Relaxed structures from a DFT study of HfBr4 adsorbed on Si(100)-(2×1), with one Cl on each dimer atom

They can include metastable forms and reference structures, such as a clean host or a free molecule. Learned potentials proposed many of the starting structures, and made any amorphous part.

A slab (Br4Cl8H16HfSi56), relaxed in r2SCAN+rVV10 with the first 32 atoms held:
85
Lattice="10.8715 0 0 0 10.8715 0 0 0 32" pbc="T T F"
H 0.805 0.805 5.004
H 6.24 0.804 5
H 1.913 1.913 5.004
H 7.35 1.914 5
H 3.523 3.523 5.004
H 8.958 3.522 5
H 4.63 4.63 5.004
H 10.068 4.632 5
H 0.804 6.24 5
H 6.241 6.241 5.004
H 7.348 7.348 5.004
H 1.914 7.35 5
H 3.522 8.958 5
H 8.959 8.959 5.004
H 4.632 10.068 5
H 10.066 10.066 5.004
Si 0 0 5.927
Si 5.436 0 5.927
Si 2.718 2.718 5.927
Si 8.154 2.718 5.927
Si 0 5.436 5.927
Si 5.436 5.436 5.927
Si 2.718 8.154 5.927
Si 8.154 8.154 5.927
Si 4.077 1.359 7.286
Si 9.513 1.359 7.286
Si 1.359 4.077 7.286
Si 6.795 4.077 7.286
Si 4.077 6.795 7.286
Si 9.513 6.795 7.286
Si 1.359 9.513 7.286
Si 6.795 9.513 7.286
Si 8.132 0.022 8.644
Si 5.457 2.697 8.643
Si 10.85 2.74 8.644
Si 8.176 5.415 8.641
Si 2.696 5.458 8.643
Si 0.022 8.133 8.643
Si 5.414 8.176 8.644
Si 2.74 10.849 8.641
Si 1.358 1.355 9.921
Si 4.077 4.077 9.922
Si 6.799 6.796 9.92
Si 9.513 9.513 9.924
Si 6.794 1.36 10.078
Si 9.512 4.079 10.077
Si 1.359 6.796 10.078
Si 4.075 9.514 10.077
Si 2.717 2.714 11.24
Si 5.44 5.438 11.24
Si 8.155 8.154 11.247
Si 0 10.87 11.247
Si 5.434 0.002 11.474
Si 8.153 2.721 11.474
Si 10.87 5.439 11.475
Si 2.715 8.156 11.475
Si 9.578 1.297 12.723
Si 4.009 1.426 12.726
Si 1.421 4.007 12.717
Si 6.729 4.146 12.726
Si 4.148 6.734 12.716
Si 9.449 6.864 12.733
Si 6.858 9.448 12.722
Si 1.291 9.578 12.733
Si 2.214 0.505 13.942
Si 0.502 2.215 13.942
Si 4.931 3.225 13.939
Si 3.22 4.935 13.912
Si 7.65 5.941 13.941
Si 5.94 7.653 13.94
Si 10.359 8.667 13.948
Si 8.649 10.377 13.934
Cl 2.713 0.007 15.876
Cl 8.145 0.01 15.865
Cl 5.426 2.734 15.875
Cl 10.87 2.702 15.877
Cl 8.147 5.442 15.876
Cl 5.454 8.155 15.876
Cl 10.821 8.204 15.9
Br 2.617 5.539 15.971
Cl 2.772 2.636 18.602
Br 5.513 5.416 18.762
Br 1.613 6.292 19.383
Hf 3.376 4.599 19.633
Br 3.647 4.139 22.019

A slab (Br4Cl8H16HfSi56), relaxed in r2SCAN+rVV10 with the first 32 atoms held:
85
Lattice="10.8715 0 0 0 10.8715 0 0 0 32" pbc="T T F"
H 0.805 0.805 5.004
H 6.24 0.804 5
H 1.913 1.913 5.004
H 7.35 1.914 5
H 3.523 3.523 5.004
H 8.958 3.522 5
H 4.63 4.63 5.004
H 10.068 4.632 5
H 0.804 6.24 5
H 6.241 6.241 5.004
H 7.348 7.348 5.004
H 1.914 7.35 5
H 3.522 8.958 5
H 8.959 8.959 5.004
H 4.632 10.068 5
H 10.066 10.066 5.004
Si 0 0 5.927
Si 5.436 0 5.927
Si 2.718 2.718 5.927
Si 8.154 2.718 5.927
Si 0 5.436 5.927
Si 5.436 5.436 5.927
Si 2.718 8.154 5.927
Si 8.154 8.154 5.927
Si 4.077 1.359 7.286
Si 9.513 1.359 7.286
Si 1.359 4.077 7.286
Si 6.795 4.077 7.286
Si 4.077 6.795 7.286
Si 9.513 6.795 7.286
Si 1.359 9.513 7.286
Si 6.795 9.513 7.286
Si 8.132 0.022 8.643
Si 5.457 2.697 8.642
Si 10.85 2.74 8.644
Si 8.177 5.414 8.642
Si 2.696 5.458 8.643
Si 0.023 8.131 8.642
Si 5.414 8.176 8.643
Si 2.739 10.85 8.642
Si 1.359 1.358 9.923
Si 4.076 4.075 9.923
Si 6.796 6.794 9.921
Si 9.516 9.513 9.92
Si 6.794 1.361 10.076
Si 9.513 4.079 10.078
Si 1.358 6.795 10.078
Si 4.075 9.513 10.077
Si 2.716 2.717 11.247
Si 5.438 5.434 11.242
Si 8.158 8.153 11.24
Si 0.002 10.87 11.245
Si 5.432 0.003 11.47
Si 8.153 2.721 11.473
Si 0 5.437 11.478
Si 2.715 8.155 11.475
Si 9.578 1.295 12.72
Si 4.01 1.425 12.728
Si 1.424 4.011 12.729
Si 6.729 4.144 12.727
Si 4.141 6.726 12.718
Si 9.448 6.864 12.729
Si 6.862 9.45 12.711
Si 1.292 9.578 12.732
Si 2.214 0.504 13.944
Si 0.5 2.213 13.941
Si 4.934 3.221 13.941
Si 3.223 4.933 13.938
Si 7.65 5.942 13.939
Si 5.941 7.653 13.918
Si 10.36 8.666 13.944
Si 8.649 10.375 13.931
Cl 5.419 8.201 15.837
Cl 2.711 0.006 15.88
Cl 8.14 0.005 15.861
Cl 5.437 2.716 15.871
Cl 10.855 2.696 15.874
Cl 8.141 5.456 15.878
Cl 10.828 8.197 15.893
Br 2.688 5.482 16.024
Cl 5.541 5.313 18.608
Br 8.027 8.302 18.728
Br 4.036 8.874 19.092
Hf 5.92 7.371 19.556
Br 6.097 7.075 21.977

A slab (Br4Cl8H16HfSi56), relaxed in r2SCAN+rVV10 with the first 32 atoms held:
85
Lattice="10.8715 0 0 0 10.8715 0 0 0 32" pbc="T T F"
H 0.805 0.805 5.004
H 6.24 0.804 5
H 1.913 1.913 5.004
H 7.35 1.914 5
H 3.523 3.523 5.004
H 8.958 3.522 5
H 4.63 4.63 5.004
H 10.068 4.632 5
H 0.804 6.24 5
H 6.241 6.241 5.004
H 7.348 7.348 5.004
H 1.914 7.35 5
H 3.522 8.958 5
H 8.959 8.959 5.004
H 4.632 10.068 5
H 10.066 10.066 5.004
Si 0 0 5.927
Si 5.436 0 5.927
Si 2.718 2.718 5.927
Si 8.154 2.718 5.927
Si 0 5.436 5.927
Si 5.436 5.436 5.927
Si 2.718 8.154 5.927
Si 8.154 8.154 5.927
Si 4.077 1.359 7.286
Si 9.513 1.359 7.286
Si 1.359 4.077 7.286
Si 6.795 4.077 7.286
Si 4.077 6.795 7.286
Si 9.513 6.795 7.286
Si 1.359 9.513 7.286
Si 6.795 9.513 7.286
Si 8.132 0.022 8.642
Si 5.458 2.696 8.643
Si 10.85 2.74 8.643
Si 8.176 5.414 8.644
Si 2.696 5.458 8.642
Si 0.022 8.132 8.643
Si 5.415 8.175 8.643
Si 2.739 10.851 8.643
Si 1.358 1.36 9.923
Si 4.079 4.079 9.92
Si 6.795 6.794 9.923
Si 9.511 9.511 9.921
Si 6.797 1.36 10.077
Si 9.513 4.076 10.079
Si 1.358 6.793 10.077
Si 4.077 9.512 10.076
Si 10.867 0 11.241
Si 2.718 2.723 11.241
Si 5.437 5.436 11.246
Si 8.154 8.153 11.246
Si 5.438 0 11.471
Si 8.155 2.718 11.478
Si 0 5.435 11.478
Si 2.718 8.152 11.471
Si 9.577 1.29 12.729
Si 4.014 1.429 12.716
Si 1.428 4.012 12.729
Si 6.73 4.143 12.729
Si 4.141 6.729 12.724
Si 9.446 6.859 12.729
Si 6.861 9.448 12.725
Si 1.29 9.576 12.716
Si 2.217 0.501 13.918
Si 0.506 2.212 13.935
Si 4.934 3.218 13.94
Si 3.226 4.933 13.944
Si 7.644 5.945 13.942
Si 5.934 7.655 13.937
Si 10.371 8.655 13.938
Si 8.657 10.363 13.944
Cl 2.761 10.828 15.832
Cl 5.432 2.707 15.87
Cl 2.75 5.438 15.882
Cl 8.119 5.471 15.888
Cl 0.008 8.158 15.87
Cl 5.436 8.154 15.871
Cl 8.153 10.837 15.884
Br 10.843 2.744 16.024
Cl 2.844 2.657 18.622
Br 0.157 10.711 18.787
Br 4.096 9.862 19.063
Hf 2.34 0.626 19.571
Br 2.235 0.923 21.996
